Relaxed point defects in TiSi8N12 (P21/m)

Each is one defect in a periodic cell, named by the atoms that it adds and removes. Nearby atoms may have rearranged, and its site needn't be the most stable one. Unless it was free, the lattice is the bulk crystal's, which may come from another functional.

N in place of one Ti atom (N97Si64Ti7, charge +1), loosely relaxed in r2SCAN:
168
Lattice="3.8541 5.8617 -6.6071 3.8541 -5.8617 -6.6071 -15.6156 0 -13.1722" pbc="T T T"
Si -7.484 0.732 -23.67
N -7.575 -2.253 -22.043
N -7.677 0.736 -22.031
N -4.853 0.733 -22.024
N -10.457 -3.552 -21.939
Ti -9.371 -2.036 -21.508
Ti -9.368 3.498 -21.51
N -10.661 -0.427 -21.418
N -10.662 1.891 -21.416
Si -6.328 0.734 -21.056
Si -6.22 -2.202 -20.984
N -10.294 0.732 -20.875
N -6.256 -0.731 -20.065
N -6.255 2.199 -20.064
N -9.441 0.732 -19.8
N -9.144 -2.227 -19.635
N -1.509 0.732 -19.608
N -9.143 3.689 -19.635
Si -9.117 -3.686 -18.669
Si -9.161 -0.792 -18.711
Si -1.499 -0.736 -18.66
Si -9.161 2.255 -18.711
Si -9.117 5.148 -18.669
Si -6.112 -3.665 -18.306
Si -6.119 -0.727 -18.343
Si -6.119 2.191 -18.343
N -5.311 0.732 -17.85
N -5.311 -2.188 -17.844
N -5.311 3.653 -17.843
N -10.55 -3.668 -17.7
N -7.719 -3.659 -17.65
N -10.586 -0.735 -17.745
N -7.763 -0.686 -17.712
N -7.764 2.148 -17.712
N -10.586 2.198 -17.744
N -10.55 5.131 -17.7
N -2.913 -0.732 -17.646
N -0.12 -0.738 -17.603
N -13.006 0.73 -17.584
N -2.913 2.196 -17.646
N -13.008 -2.26 -17.52
N -13.009 3.718 -17.521
Si -11.305 -2.221 -17.139
Si -3.715 -2.194 -17.136
Si -11.327 0.732 -17.144
Si -3.716 0.732 -17.142
Si -11.306 3.684 -17.139
Si -7.909 -3.675 -15.918
Si -7.919 -0.727 -15.95
Si -0.327 -0.731 -15.878
Si -7.919 2.192 -15.95
Si -0.327 2.196 -15.878
Si -7.91 5.14 -15.918
N -8.699 -2.194 -15.439
N -3.922 -2.194 -15.415
N -1.138 -2.194 -15.385
N -11.427 -2.139 -15.435
N -11.45 0.734 -15.444
N -8.718 0.733 -15.447
N -3.921 0.733 -15.419
N -1.133 0.733 -15.382
N -8.7 3.659 -15.439
N -3.922 3.661 -15.415
N -14.311 -0.847 -15.332
N -6.332 -3.665 -15.205
N -6.342 -0.732 -15.236
N -6.342 2.197 -15.236
N -6.332 5.13 -15.205
N 1.258 -0.728 -15.138
Ti -13.287 0.732 -14.909
Si -5.519 0.733 -14.753
Si -5.511 -5.129 -14.735
Si -5.518 -2.197 -14.744
Si 2.095 0.733 -14.678
Si -5.518 3.662 -14.744
Si -10.073 -2.193 -14.376
Si -2.546 -2.195 -14.363
Si -10.092 0.733 -14.379
Si -2.545 0.733 -14.365
Si -2.546 3.661 -14.363
N 5.104 -0.735 -13.461
N -2.527 -3.66 -13.411
N -10.077 -0.727 -13.434
N -2.53 -0.73 -13.412
N -10.077 2.195 -13.435
N -2.53 2.196 -13.412
N -5.373 -2.196 -13.009
N -13.009 0.731 -13.014
N -5.381 0.731 -13.015
N -5.373 3.659 -13.009
N 2.264 -2.192 -12.943
N 2.292 0.731 -12.929
Si -5.353 -3.663 -12.053
Si -5.358 -0.732 -12.057
Si -5.358 2.195 -12.057
Si 2.278 -0.735 -11.977
Si 2.278 2.198 -11.977
Si -2.384 -3.661 -11.68
Si -9.966 -0.732 -11.698
Si -2.383 -0.729 -11.68
Si -2.383 2.194 -11.68
Si -2.384 5.126 -11.68
Ti 5.431 -0.711 -11.596
N -1.563 -5.129 -11.218
N -1.557 -2.194 -11.214
N -9.152 0.732 -11.226
N -1.548 0.733 -11.212
N 6.5 0.729 -11.158
N -1.557 3.659 -11.214
N -3.974 -3.661 -10.996
N 0.819 -3.662 -10.995
N -11.574 -0.74 -11.043
N -6.767 -0.736 -11.034
N -3.978 -0.73 -11.002
N 0.85 -0.731 -10.977
N -6.767 2.2 -11.034
N -3.977 2.193 -11.002
N 0.85 2.196 -10.977
N 3.646 -0.724 -10.862
N 3.646 2.185 -10.862
Si 0.01 -5.129 -10.509
Si -7.569 -2.203 -10.529
Si 0.018 -2.194 -10.501
Si -7.562 0.732 -10.522
Si 0.025 0.733 -10.484
Si 0.018 3.659 -10.501
Si -4.193 -0.737 -9.279
Si -4.193 2.201 -9.279
Si 3.472 -3.64 -9.214
Si 3.367 -0.676 -9.183
Si 3.367 2.139 -9.182
N -0.167 -5.128 -8.783
N -4.992 -2.203 -8.777
N -0.175 -2.183 -8.774
N -7.77 0.733 -8.802
N -4.991 0.732 -8.777
N -0.213 0.734 -8.757
N -0.176 3.65 -8.774
N 2.729 -5.13 -8.67
N 2.69 -2.173 -8.661
N 2.529 0.732 -8.709
N 2.69 3.636 -8.661
N -2.596 -3.669 -8.53
N -2.616 -0.742 -8.533
N -2.616 2.207 -8.533
Si -1.774 -2.201 -8.079
Si -1.808 0.733 -8.083
Si -1.774 3.666 -8.079
Si 1.235 -5.13 -7.775
Si -6.396 0.733 -7.752
Si 1.203 -2.181 -7.735
Si 1.131 0.732 -7.682
Si 1.203 3.646 -7.736
N 1.25 -3.662 -6.855
N -6.381 -0.735 -6.804
N 1.244 -0.738 -6.766
N 1.244 2.204 -6.767
N -1.589 -2.207 -6.336
N -1.619 0.731 -6.348
Si -1.623 -0.733 -5.4
Si -1.623 2.197 -5.4
Ti 1.577 -3.693 -4.99
Ti 1.543 -0.761 -4.858
Ti 1.543 2.22 -4.86
N -3.035 -0.735 -4.388
N -0.282 -0.736 -4.315
N -0.282 2.198 -4.316
Si -0.382 -0.758 -2.606

N in place of one Ti atom (N97Si64Ti7, charge -1), loosely relaxed in r2SCAN:
168
Lattice="3.8541 5.8617 -6.6071 3.8541 -5.8617 -6.6071 -15.6156 0 -13.1722" pbc="T T T"
N -9.101 0.73 -24.253
Si -7.492 0.733 -23.776
N -7.549 -2.133 -22.081
N -4.857 0.735 -22.032
N -7.642 0.735 -21.792
Ti -9.485 -2.106 -21.624
Ti -9.489 3.568 -21.619
N -8.786 0.736 -21.218
Si -6.241 -2.202 -21.005
Si -6.097 0.735 -20.85
N -6.143 -0.756 -20.007
N -6.144 2.227 -20.008
N -8.76 0.733 -19.742
N -9.138 -2.207 -19.649
N -1.54 0.733 -19.602
N -9.138 3.672 -19.647
Si -9.043 -0.759 -18.754
Si -9.042 2.224 -18.753
Si -9.106 -3.661 -18.707
Si -9.106 5.128 -18.707
Si -1.513 -0.732 -18.65
Si -6.108 -3.665 -18.317
Si -6.089 -0.743 -18.271
Si -6.089 2.213 -18.271
N -5.284 -2.21 -17.813
N -10.488 -0.706 -17.768
N -5.278 0.735 -17.82
N -10.488 2.174 -17.768
N -5.284 3.68 -17.814
N -10.513 -3.684 -17.658
N -7.708 -3.663 -17.654
N -12.963 0.731 -17.653
N -10.512 5.15 -17.658
N -12.942 -2.165 -17.629
N -7.698 -0.731 -17.647
N -2.91 -0.734 -17.617
N -0.145 -0.729 -17.602
N -7.697 2.198 -17.646
N -2.91 2.203 -17.617
N -12.942 3.626 -17.623
Si -11.272 -2.182 -17.172
Si -11.285 0.734 -17.191
Si -11.271 3.649 -17.17
Si -3.704 -2.203 -17.106
Si -3.697 0.734 -17.105
Si -7.904 -3.65 -15.939
Si -7.903 -0.727 -15.925
Si -0.349 -0.734 -15.879
Si -7.902 2.195 -15.924
Si -0.349 2.199 -15.879
Si -7.904 5.119 -15.939
N -11.407 -2.256 -15.475
N -11.432 0.737 -15.487
N -8.68 -2.19 -15.415
N -3.921 -2.2 -15.389
N -1.156 -2.199 -15.376
N -8.688 0.734 -15.413
N -3.915 0.735 -15.389
N -1.154 0.733 -15.377
N -8.679 3.659 -15.414
N -3.92 3.669 -15.389
N 3.662 0.733 -15.333
N -6.335 -3.665 -15.2
N -6.322 -0.73 -15.205
N 1.228 -0.738 -15.184
N -6.321 2.198 -15.205
N -6.335 5.134 -15.201
Ti -13.304 0.732 -14.916
Si -5.52 -5.127 -14.73
Si -5.52 -2.198 -14.729
Si -5.513 0.734 -14.727
Si 2.052 0.732 -14.712
Si -5.52 3.667 -14.729
Si -10.097 -2.188 -14.4
Si -10.114 0.736 -14.404
Si -2.546 -2.199 -14.338
Si -2.542 0.733 -14.336
Si -2.545 3.666 -14.338
N -2.536 -3.665 -13.39
N -10.08 -0.728 -13.443
N -2.536 -0.734 -13.391
N -10.079 2.199 -13.443
N -2.535 2.201 -13.391
N 5.067 -0.736 -13.31
N -5.392 -2.198 -12.995
N 2.128 -2.209 -12.971
N -12.99 0.733 -13.006
N -5.388 0.733 -12.993
N 2.089 0.73 -12.992
N -5.392 3.664 -12.995
Si -5.367 -3.663 -12.043
Si -5.368 -0.732 -12.042
Si 2.131 -0.73 -12.046
Si -5.368 2.199 -12.042
Si 2.13 2.191 -12.046
Si -2.393 -3.668 -11.65
Si -9.962 -0.727 -11.711
Si -2.4 -0.737 -11.653
Si -2.4 2.202 -11.653
Si -2.393 5.133 -11.65
Ti 5.355 -0.746 -11.29
Ti 5.354 2.204 -11.291
N -1.579 -5.129 -11.178
N -1.594 -2.203 -11.184
N -9.144 0.734 -11.234
N -1.609 0.733 -11.186
N -1.594 3.668 -11.184
N -3.999 -3.668 -10.995
N 0.782 -3.663 -10.975
N -11.562 -0.733 -11.047
N -6.764 -0.728 -11.012
N -4.002 -0.738 -10.992
N 0.736 -0.733 -11.001
N 3.437 -0.725 -10.985
N -6.764 2.197 -11.012
N -4.002 2.202 -10.992
N 0.735 2.196 -11.001
N 3.436 2.181 -10.986
Si -7.558 -2.19 -10.499
Si -0.01 -2.201 -10.458
Si -7.568 0.735 -10.51
Si -0.027 0.732 -10.471
Si -0.01 3.666 -10.458
Si 0.009 -5.129 -10.444
Si -4.204 -0.732 -9.269
Si 3.358 -0.739 -9.279
Si -4.204 2.196 -9.269
Si 3.357 2.2 -9.28
Si 3.39 -3.665 -9.221
N 5.047 -0.817 -9.07
N 5.046 2.281 -9.073
N 5.074 -3.67 -8.765
N -5.01 -2.198 -8.769
N -7.779 0.735 -8.789
N -5.013 0.733 -8.771
N -0.214 0.733 -8.751
N 2.618 -5.131 -8.665
N -0.209 -2.202 -8.739
N 2.599 -2.209 -8.684
N 2.62 0.731 -8.687
N -0.209 3.668 -8.739
N 2.598 3.671 -8.685
N -2.625 -3.66 -8.577
N -2.629 -0.729 -8.562
N -2.629 2.192 -8.562
Si -1.807 -2.196 -8.09
Si -1.805 0.732 -8.077
Si -1.807 3.659 -8.09
Si 1.185 -2.232 -7.674
Si -6.404 0.734 -7.735
Si 1.191 0.733 -7.718
Si 1.185 3.697 -7.674
Si 1.197 -5.13 -7.627
N -6.39 -0.729 -6.783
N 1.215 -0.732 -6.789
N 1.215 2.197 -6.788
N 1.213 -3.661 -6.704
N -1.726 -2.191 -6.364
N -1.687 0.73 -6.345
Si -1.662 -0.739 -5.396
Si -1.663 2.2 -5.396
Ti 1.536 -0.734 -4.9
Ti 1.535 2.194 -4.898
N -3.072 -0.734 -4.368
N -0.313 -0.742 -4.331
N -0.314 2.199 -4.331
Si -0.464 -0.736 -2.614
N 1.219 -0.728 -2.157

N in place of one Ti atom (N97Si64Ti7, charge -3), loosely relaxed in r2SCAN:
168
Lattice="3.8541 5.8617 -6.6071 3.8541 -5.8617 -6.6071 -15.6156 0 -13.1722" pbc="T T T"
N -9.079 0.787 -24.303
N -6.663 -0.664 -24.155
Si -7.515 0.792 -23.612
N -7.585 -2.168 -22.023
N -4.837 0.745 -21.972
N -7.631 0.805 -21.839
Ti -9.506 -2.077 -21.587
Ti -9.369 3.231 -21.466
Si -6.275 -2.18 -20.961
N -8.762 1.322 -21.036
Si -6.203 0.763 -20.902
N -6.176 -0.723 -19.99
N -6.17 2.243 -19.982
N -8.875 0.831 -19.652
N -9.164 -2.177 -19.617
N -1.539 0.736 -19.6
N -9.164 3.696 -19.521
Si -9.074 -0.691 -18.77
Si -9.142 -3.63 -18.673
Si -1.519 -0.729 -18.65
Si -9.044 2.254 -18.631
Si -9.155 5.162 -18.632
Si -6.137 -3.65 -18.292
Si -6.118 -0.718 -18.27
Si -6.106 2.227 -18.26
N -5.301 -2.192 -17.801
N -12.883 -2.133 -17.79
N -5.287 0.75 -17.8
N -5.291 3.696 -17.794
N -10.475 -0.658 -17.726
N -12.939 0.775 -17.682
N -10.479 2.218 -17.653
N -10.506 -3.641 -17.603
N -7.723 -3.636 -17.625
N -7.717 -0.706 -17.633
N -2.913 -0.729 -17.614
N -0.147 -0.734 -17.611
N -7.676 2.236 -17.558
N -2.909 2.209 -17.611
N -12.927 3.668 -17.627
Si -11.276 -2.134 -17.178
Si -3.722 -2.195 -17.114
Si -3.712 0.741 -17.107
Si -11.286 0.766 -17.14
Si -11.276 3.692 -17.104
Si -7.932 -3.643 -15.914
Si -0.341 -0.756 -15.889
Si -7.93 -0.714 -15.916
Si -7.909 2.213 -15.859
Si -0.335 2.179 -15.888
Si -7.923 5.135 -15.894
N -11.433 -2.161 -15.474
N -8.687 -2.176 -15.373
N -3.924 -2.2 -15.392
N -1.153 -2.218 -15.382
N -11.448 0.733 -15.446
N -8.687 0.747 -15.356
N -3.913 0.732 -15.387
N -1.143 0.714 -15.377
N 3.682 0.699 -15.376
N -3.913 3.666 -15.386
N -14.342 -0.812 -15.265
N -8.683 3.675 -15.343
N -6.336 -3.658 -15.194
N 1.244 -0.775 -15.233
N -6.327 -0.723 -15.2
N -6.316 2.203 -15.16
N -6.327 5.133 -15.181
Ti -13.33 0.665 -14.857
Si 2.077 0.694 -14.76
Si -5.529 -5.122 -14.731
Si -5.531 -2.193 -14.735
Si -5.515 0.734 -14.723
Si -5.515 3.671 -14.72
Si -10.132 -2.178 -14.378
Si -10.14 0.746 -14.372
Si -2.548 -2.214 -14.348
Si -2.537 0.719 -14.343
Si -2.538 3.651 -14.343
N -2.536 -3.68 -13.401
N -10.094 -0.717 -13.41
N -2.534 -0.749 -13.4
N -10.09 2.21 -13.408
N -2.529 2.185 -13.397
N 5.075 -0.754 -13.346
N 2.05 0.678 -13.051
N -5.393 -2.197 -12.995
N 2.138 -2.247 -13
N -5.381 0.73 -12.986
N -5.382 3.667 -12.985
N -13.013 0.751 -12.947
Si 2.159 -0.763 -12.072
Si 2.095 2.147 -12.123
Si -5.372 -3.661 -12.044
Si -5.373 -0.734 -12.041
Si -5.371 2.198 -12.04
Si -2.387 -3.686 -11.659
Si -2.399 -0.758 -11.66
Si -9.994 -0.716 -11.684
Si -2.396 2.185 -11.657
Si -2.393 5.118 -11.656
Ti 5.393 -0.693 -11.291
Ti 5.331 2.257 -11.274
N -1.574 -5.147 -11.198
N -1.589 -2.222 -11.205
N -9.158 0.747 -11.211
N -1.616 0.71 -11.198
N -1.599 3.654 -11.198
N 3.376 2.064 -11.094
N 0.703 2.174 -11.065
N -3.997 -3.68 -11.005
N 0.789 -3.687 -11.02
N -4.003 -0.757 -10.998
N 0.741 -0.753 -11.044
N 3.457 -0.806 -11.016
N -11.574 -0.708 -10.996
N -6.766 -0.722 -11.008
N -6.771 2.202 -11.013
N -4.001 2.189 -10.995
Si 0.033 -5.156 -10.478
Si -7.57 -2.184 -10.5
Si 0.012 -2.222 -10.491
Si -7.583 0.74 -10.512
Si -0.019 0.708 -10.499
Si 0.002 3.646 -10.485
Si 3.322 2.185 -9.399
Si -4.193 -0.751 -9.275
Si 3.398 -0.757 -9.307
Si -4.196 2.175 -9.272
N 4.971 2.404 -9.323
Si 3.424 -3.702 -9.236
N 5.076 -0.754 -9.063
N 5.09 -3.683 -8.767
N -4.998 -2.218 -8.769
N -0.192 -2.214 -8.782
N -7.78 0.735 -8.788
N -5.01 0.712 -8.776
N -0.206 0.719 -8.783
N 2.609 0.715 -8.755
N -0.206 3.64 -8.772
N 2.566 3.64 -8.757
N 2.649 -5.176 -8.702
N 2.619 -2.233 -8.727
N -2.602 -3.687 -8.621
N -2.615 -0.75 -8.595
N -2.624 2.16 -8.576
Si -1.78 -2.219 -8.129
Si -1.784 0.703 -8.094
Si -1.792 3.628 -8.115
Si 1.214 0.717 -7.75
Si 1.234 -5.148 -7.656
Si 1.215 -2.255 -7.706
Si -6.404 0.718 -7.744
Si 1.199 3.684 -7.703
N 1.204 -3.678 -6.763
N -6.388 -0.743 -6.791
N 1.22 -0.745 -6.832
N 1.222 2.182 -6.815
N -1.739 -2.218 -6.41
N -1.663 0.69 -6.367
Si -1.618 -0.785 -5.407
Si -1.632 2.163 -5.418
Ti 1.587 -0.711 -4.936
Ti 1.557 2.228 -4.915
N -3.063 -0.761 -4.415
N -0.297 2.132 -4.352
N -0.268 -0.827 -4.348
Si -0.377 -0.801 -2.61

N in place of one Ti atom (N97Si64Ti7, charge -5), loosely relaxed in r2SCAN:
168
Lattice="3.8541 5.8617 -6.6071 3.8541 -5.8617 -6.6071 -15.6156 0 -13.1722" pbc="T T T"
N -8.972 0.596 -24.544
Si -7.406 0.715 -23.913
N -7.556 0.917 -22.203
N -7.58 -2.117 -22.101
N -8.78 1.588 -22.145
N -4.863 0.733 -21.993
Ti -9.478 -1.972 -21.586
Ti -9.337 3.403 -21.47
Si -6.292 -2.171 -21.008
Si -6.35 0.784 -20.988
N -6.22 -0.709 -20.05
N -6.191 2.231 -20.017
N -9.09 -2.164 -19.644
N -8.926 0.72 -19.557
N -1.525 0.729 -19.599
N -9.013 3.629 -19.555
Si -9.085 -3.633 -18.747
Si -9.08 -0.685 -18.727
Si -9.064 2.125 -18.71
Si -9.05 5.104 -18.715
Si -1.511 -0.734 -18.646
Si -6.118 -3.649 -18.325
Si -6.131 -0.722 -18.324
Si -6.123 2.211 -18.298
N -5.269 -2.188 -17.855
N -10.489 -3.643 -17.762
N -5.279 0.737 -17.834
N -5.268 3.677 -17.825
N -10.517 -0.737 -17.733
N -10.504 2.181 -17.704
N -12.935 3.601 -17.702
N -10.44 5.097 -17.706
N -7.692 -3.66 -17.645
N -7.676 -0.785 -17.606
N -2.901 -0.73 -17.611
N -0.142 -0.741 -17.602
N -12.984 0.661 -17.644
N -7.667 2.228 -17.584
N -2.903 2.198 -17.611
N -12.954 -2.283 -17.533
Si -11.294 0.715 -17.182
Si -11.275 3.653 -17.194
Si -11.271 -2.2 -17.144
Si -3.721 -2.195 -17.124
Si -3.723 0.734 -17.121
Si -7.932 -3.673 -15.932
Si -7.899 -0.736 -15.919
Si -0.345 -0.744 -15.878
Si -7.913 2.203 -15.905
Si -0.332 2.186 -15.873
Si -7.938 5.137 -15.916
N -11.308 -2.064 -15.46
N -11.421 0.778 -15.479
N -3.921 -2.206 -15.397
N -1.163 -2.211 -15.385
N -8.663 0.731 -15.374
N -3.912 0.733 -15.394
N -1.154 0.723 -15.379
N 3.644 0.698 -15.37
N -8.679 3.666 -15.369
N -3.917 3.664 -15.39
N -8.617 -2.199 -15.348
N -6.323 -3.675 -15.2
N -6.304 -0.729 -15.18
N 1.212 -0.749 -15.176
N -6.317 2.198 -15.164
N -6.331 5.128 -15.182
Ti -13.316 0.73 -14.929
Si -5.528 -5.134 -14.735
Si -5.53 -2.205 -14.735
Si -5.515 0.733 -14.725
Si 2.074 0.718 -14.701
Si -5.525 3.665 -14.728
Si -10.072 -2.166 -14.374
Si -10.127 0.745 -14.402
Si -2.553 -2.21 -14.348
Si -2.544 0.724 -14.346
Si -2.546 3.652 -14.343
N -2.539 -3.675 -13.397
N -10.027 -0.699 -13.409
N -2.537 -0.743 -13.396
N 4.973 -0.739 -13.365
N -10.077 2.217 -13.44
N -2.537 2.187 -13.394
N -5.378 -2.205 -12.99
N 2.099 -2.233 -12.98
N -12.929 0.727 -13.006
N -5.37 0.729 -12.984
N 2.095 0.719 -12.991
N -5.375 3.663 -12.987
Si -5.367 -3.669 -12.039
Si -5.362 -0.738 -12.038
Si 2.149 -0.745 -12.047
Si -5.363 2.197 -12.04
Si 2.277 2.164 -12.002
Si -2.39 -3.679 -11.651
Si -9.954 -0.715 -11.695
Si -2.385 -0.745 -11.651
Si -2.388 2.188 -11.65
Si -2.384 5.116 -11.65
Ti 5.392 -0.748 -11.391
N -1.589 -5.141 -11.199
N -1.598 -2.216 -11.199
N -1.6 0.724 -11.191
N -9.124 0.756 -11.221
N -1.59 3.65 -11.199
N -3.999 -3.677 -10.993
N 0.761 -3.676 -10.999
N 3.429 -0.767 -11.005
N -11.522 -0.71 -11.01
N -6.753 -0.73 -11.003
N -3.994 -0.747 -10.989
N 0.717 -0.745 -11.034
N -6.751 2.201 -11.003
N -3.998 2.191 -10.994
N 0.771 2.181 -11.013
N 3.52 2.125 -10.898
Si 0.013 -5.147 -10.454
Si -7.568 -2.195 -10.508
Si 0.001 -2.208 -10.457
Si -7.568 0.738 -10.509
Si 0.008 0.726 -10.462
Ti 5.55 1.938 -10.468
Si 0.018 3.642 -10.462
Si -4.194 -0.75 -9.263
Si 3.378 -0.712 -9.306
Si -4.208 2.18 -9.273
Si 3.416 -3.65 -9.196
Si 3.207 2.237 -9.233
N 5.075 -0.682 -9.133
N 5.105 -3.601 -8.779
N -5.011 -2.214 -8.772
N -0.216 -2.181 -8.763
N -7.773 0.725 -8.784
N -5.02 0.714 -8.779
N -0.241 0.717 -8.751
N -0.267 3.629 -8.763
N 2.44 3.729 -8.753
N 2.63 -5.122 -8.661
N 2.62 -2.184 -8.684
N 2.521 0.709 -8.714
N 4.751 2.452 -8.7
N -2.62 -3.672 -8.575
N -2.657 2.167 -8.557
N -2.641 -0.752 -8.542
Si -1.777 -2.215 -8.068
Si -1.808 0.713 -8.064
Si -1.83 3.638 -8.087
Si 1.203 -2.263 -7.652
Si -6.405 0.719 -7.737
Si 1.163 0.693 -7.677
Si 1.117 3.694 -7.674
Si 1.203 -5.094 -7.621
N 1.115 -3.665 -6.771
N 1.182 -0.761 -6.757
N -6.39 -0.744 -6.787
N 1.166 2.187 -6.785
N -1.706 -2.217 -6.349
N -1.702 0.714 -6.342
Si -1.64 -0.762 -5.379
Si -1.648 2.184 -5.383
Ti 1.543 2.145 -4.866
Ti 1.54 -0.889 -4.835
N -3.102 -0.748 -4.411
N -0.342 -0.755 -4.305
N -0.329 2.182 -4.316
Si -0.442 -0.738 -2.587
N 1.236 -0.719 -2.144

N in place of one Ti atom (N97Si64Ti7, charge +2, atomic moments summing to 0.7 μB), loosely relaxed in r2SCAN:
168
Lattice="3.8541 5.8617 -6.6071 3.8541 -5.8617 -6.6071 -15.6156 0 -13.1722" pbc="T T T"
N -9.121 0.729 -24.292
Si -7.477 0.732 -23.759
N -7.59 -2.135 -22.037
N -7.604 0.738 -22.036
N -4.818 0.733 -22.023
N -10.475 -3.564 -21.926
Ti -9.419 -2.056 -21.496
Ti -9.419 3.52 -21.495
N -10.645 -0.423 -21.426
N -10.645 1.887 -21.427
Si -6.219 -2.19 -20.985
Si -6.212 0.734 -21.001
N -10.273 0.732 -20.885
N -6.245 -0.724 -20.054
N -6.243 2.192 -20.054
N -9.439 0.731 -19.793
N -9.161 -2.225 -19.627
N -1.508 0.732 -19.612
N -9.161 3.688 -19.626
Si -9.104 -3.685 -18.671
Si -9.164 -0.792 -18.698
Si -1.495 -0.735 -18.662
Si -9.164 2.255 -18.698
Si -9.104 5.148 -18.67
Si -6.105 -3.663 -18.313
Si -6.118 -0.727 -18.319
Si -6.117 2.193 -18.319
N -5.308 -2.189 -17.847
N -5.31 0.733 -17.844
N -5.308 3.654 -17.847
N -10.55 -3.666 -17.703
N -7.714 -3.658 -17.653
N -10.594 -0.74 -17.729
N -7.767 -0.687 -17.704
N -2.912 -0.732 -17.651
N -7.767 2.149 -17.704
N -10.594 2.203 -17.729
N -2.912 2.196 -17.651
N -10.55 5.13 -17.703
N -0.119 -0.738 -17.606
N -13.018 0.729 -17.571
N -13.023 -2.254 -17.513
N -13.023 3.714 -17.514
Si -11.325 -2.223 -17.14
Si -3.705 -2.194 -17.136
Si -11.342 0.732 -17.142
Si -3.705 0.732 -17.138
Si -11.325 3.687 -17.141
Si -7.886 -3.665 -15.921
Si -7.916 -0.725 -15.939
Si -0.328 -0.732 -15.882
Si -7.916 2.19 -15.939
Si -0.328 2.195 -15.882
Si -7.886 5.13 -15.921
N -11.444 -2.257 -15.429
N -8.704 -2.197 -15.442
N -3.917 -2.191 -15.417
N -1.137 -2.195 -15.388
N -11.461 0.735 -15.439
N -8.724 0.733 -15.443
N -3.919 0.733 -15.419
N -1.134 0.732 -15.386
N -8.704 3.663 -15.442
N -3.917 3.658 -15.417
N -14.33 -0.835 -15.318
N -6.32 -3.661 -15.21
N -6.341 -0.732 -15.236
N -6.34 2.198 -15.236
N -6.32 5.127 -15.209
N 1.256 -0.728 -15.137
Ti -13.301 0.732 -14.906
Si -5.5 -5.129 -14.735
Si -5.506 -2.194 -14.742
Si -5.513 0.733 -14.75
Si 2.088 0.732 -14.68
Si -5.506 3.659 -14.742
Si -10.072 -2.203 -14.377
Si -2.54 -2.195 -14.363
Si -10.096 0.734 -14.378
Si -2.541 0.733 -14.364
Si -2.54 3.661 -14.363
N 5.109 -0.734 -13.457
N -2.527 -3.661 -13.414
N -10.094 -0.736 -13.446
N -2.529 -0.73 -13.413
N -10.095 2.204 -13.447
N -2.529 2.196 -13.413
N -5.37 -2.196 -13.01
N -13.016 0.731 -13.008
N -5.379 0.732 -13.016
N -5.37 3.659 -13.01
N 2.265 -2.192 -12.944
N 2.291 0.731 -12.93
Si -5.35 -3.663 -12.055
Si -5.353 -0.732 -12.058
Si -5.353 2.196 -12.058
Si 2.266 -0.736 -11.983
Si 2.267 2.198 -11.982
Si -2.383 -3.661 -11.683
Si -9.959 -0.733 -11.705
Si -2.381 -0.73 -11.682
Si -2.382 2.194 -11.681
Si -2.383 5.125 -11.683
Ti 5.419 -0.715 -11.594
N -1.562 -5.13 -11.219
N -1.555 -2.195 -11.215
N -9.149 0.733 -11.243
N -1.548 0.732 -11.214
N -1.555 3.659 -11.215
N -3.973 -3.661 -10.999
N 0.822 -3.663 -10.99
N -11.568 -0.741 -11.046
N -6.766 -0.736 -11.04
N -3.975 -0.731 -11.003
N 0.851 -0.732 -10.971
N -6.766 2.2 -11.04
N -3.975 2.193 -11.003
N 0.851 2.196 -10.971
N 3.644 -0.724 -10.866
N 3.644 2.185 -10.866
Si 0.007 -5.13 -10.509
Si -7.559 -2.202 -10.528
Si 0.015 -2.196 -10.502
Si -7.555 0.733 -10.526
Si 0.022 0.732 -10.487
Si 0.015 3.66 -10.502
Si -4.192 -0.737 -9.281
Si -4.192 2.201 -9.281
Si 3.452 -3.645 -9.221
Si 3.357 -0.676 -9.19
Si 3.358 2.139 -9.19
N -0.173 -5.128 -8.782
N -4.991 -2.203 -8.781
N -0.176 -2.186 -8.773
N -7.766 0.733 -8.808
N -4.989 0.732 -8.781
N -0.212 0.733 -8.758
N -0.176 3.652 -8.773
N 2.716 -5.13 -8.673
N 2.693 -2.173 -8.659
N 2.538 0.732 -8.699
N 2.693 3.636 -8.659
N -2.598 -3.669 -8.53
N -2.615 -0.742 -8.535
N -2.615 2.206 -8.534
Si -1.778 -2.202 -8.081
Si -1.81 0.732 -8.087
Si -1.778 3.666 -8.081
Si 1.222 -5.129 -7.775
Si -6.391 0.733 -7.755
Si 1.198 -2.184 -7.737
Si 1.125 0.732 -7.685
Si 1.198 3.648 -7.737
N 1.255 -3.663 -6.849
N -6.381 -0.735 -6.807
N 1.245 -0.739 -6.77
N 1.246 2.204 -6.77
N -1.59 -2.208 -6.336
N -1.619 0.731 -6.349
Si -1.632 -0.734 -5.406
Si -1.631 2.196 -5.406
Ti 1.566 -3.688 -4.986
Ti 1.531 -0.756 -4.872
Ti 1.533 2.215 -4.873
N -3.033 -0.735 -4.383
N -0.284 -0.737 -4.319
N -0.283 2.198 -4.319
Si -0.403 -0.754 -2.614
